Relaxed surfaces of TiSi (Pnma)

Miller indices refer to the conventional cell with roughly a = 6.5 Å, b = 3.6 Å, c = 5.0 Å. A slab's termination, or an adsorbate's site, needn't be the most stable one. Unless it was free, the lattice is the bulk crystal's, which may come from another functional.

A (210) slab (12 Si and 12 Ti atoms), relaxed in RPBE:
24
Lattice="5.0411 0 0 0 9.8622 0 0 0 20.3955" pbc="T T F"
Si 4.286 4.432 7.247
Si 3.276 9.363 7.247
Ti 3.133 2.028 7.633
Ti 4.428 6.959 7.633
Si 0.681 2.639 7.899
Si 1.84 7.57 7.899
Ti 0.663 0.033 8.062
Ti 1.857 4.964 8.062
Si 4.357 1.721 9.79
Si 3.204 6.653 9.79
Ti 4.417 4.314 9.965
Ti 3.145 9.245 9.965
Ti 1.896 2.284 10.431
Ti 0.624 7.215 10.431
Si 1.837 4.877 10.605
Si 0.684 9.808 10.605
Ti 4.378 1.634 12.334
Ti 3.184 6.565 12.334
Si 3.202 3.959 12.496
Si 4.36 8.89 12.496
Ti 0.613 4.57 12.762
Ti 1.908 9.502 12.762
Si 1.765 2.166 13.149
Si 0.756 7.097 13.149

A (210) slab with H added as an adsorbate (1 H, 12 Si and 12 Ti atoms), relaxed in RPBE with the first 12 atoms held:
25
Lattice="5.0411 0 0 0 9.8622 0 0 0 20.3955" pbc="T T F"
Si 4.286 4.432 5.997
Si 3.276 9.363 5.997
Ti 3.133 2.028 6.383
Ti 4.428 6.959 6.383
Si 0.681 2.639 6.649
Si 1.84 7.57 6.649
Ti 0.663 0.033 6.812
Ti 1.857 4.964 6.812
Si 4.357 1.721 8.54
Si 3.204 6.653 8.54
Ti 4.417 4.314 8.715
Ti 3.145 9.245 8.715
Ti 1.891 2.276 9.176
Ti 0.621 7.213 9.175
Si 1.836 4.873 9.351
Si 0.686 9.8 9.352
Ti 4.385 1.626 11.086
Ti 3.246 6.512 11.082
Si 3.202 3.929 11.2
Si 4.365 8.892 11.251
Ti 0.612 4.618 11.525
Ti 1.919 9.546 11.51
Si 0.899 7.163 11.834
Si 1.759 2.188 11.905
H 4.669 6.044 12.39

A (210) slab with H added as an adsorbate (1 H, 12 Si and 12 Ti atoms), relaxed in RPBE with the first 12 atoms held:
25
Lattice="5.0411 0 0 0 9.8622 0 0 0 20.3955" pbc="T T F"
Si 4.286 4.432 5.997
Si 3.276 9.363 5.997
Ti 3.133 2.028 6.383
Ti 4.428 6.959 6.383
Si 0.681 2.639 6.649
Si 1.84 7.57 6.649
Ti 0.663 0.033 6.812
Ti 1.857 4.964 6.812
Si 4.357 1.721 8.54
Si 3.204 6.653 8.54
Ti 4.417 4.314 8.715
Ti 3.145 9.245 8.715
Ti 1.899 2.297 9.17
Ti 0.628 7.228 9.179
Si 1.816 4.885 9.338
Si 0.696 9.815 9.348
Ti 4.441 1.655 11.114
Ti 3.192 6.567 11.085
Si 3.161 3.993 11.194
Si 4.378 8.887 11.234
Ti 0.61 4.514 11.502
Ti 1.919 9.476 11.499
Si 1.845 2.131 11.877
Si 0.756 7.071 11.892
H 4.517 3.191 12.249

A (210) slab with H added as an adsorbate (1 H, 12 Si and 12 Ti atoms), relaxed in RPBE with the first 12 atoms held:
25
Lattice="5.0411 0 0 0 9.8622 0 0 0 20.3955" pbc="T T F"
Si 4.286 4.432 5.997
Si 3.276 9.363 5.997
Ti 3.133 2.028 6.383
Ti 4.428 6.959 6.383
Si 0.681 2.639 6.649
Si 1.84 7.57 6.649
Ti 0.663 0.033 6.812
Ti 1.857 4.964 6.812
Si 4.357 1.721 8.54
Si 3.204 6.653 8.54
Ti 4.417 4.314 8.715
Ti 3.145 9.245 8.715
Ti 1.882 2.297 9.199
Ti 0.625 7.222 9.179
Si 1.825 4.881 9.352
Si 0.674 9.806 9.361
Ti 4.341 1.58 11.075
Si 3.251 3.934 11.14
Ti 3.179 6.535 11.083
Si 4.351 8.846 11.247
Ti 0.645 4.499 11.543
Ti 1.888 9.443 11.523
Si 1.778 2.099 11.91
Si 0.745 7.044 11.904
H 1.283 3.232 12.948
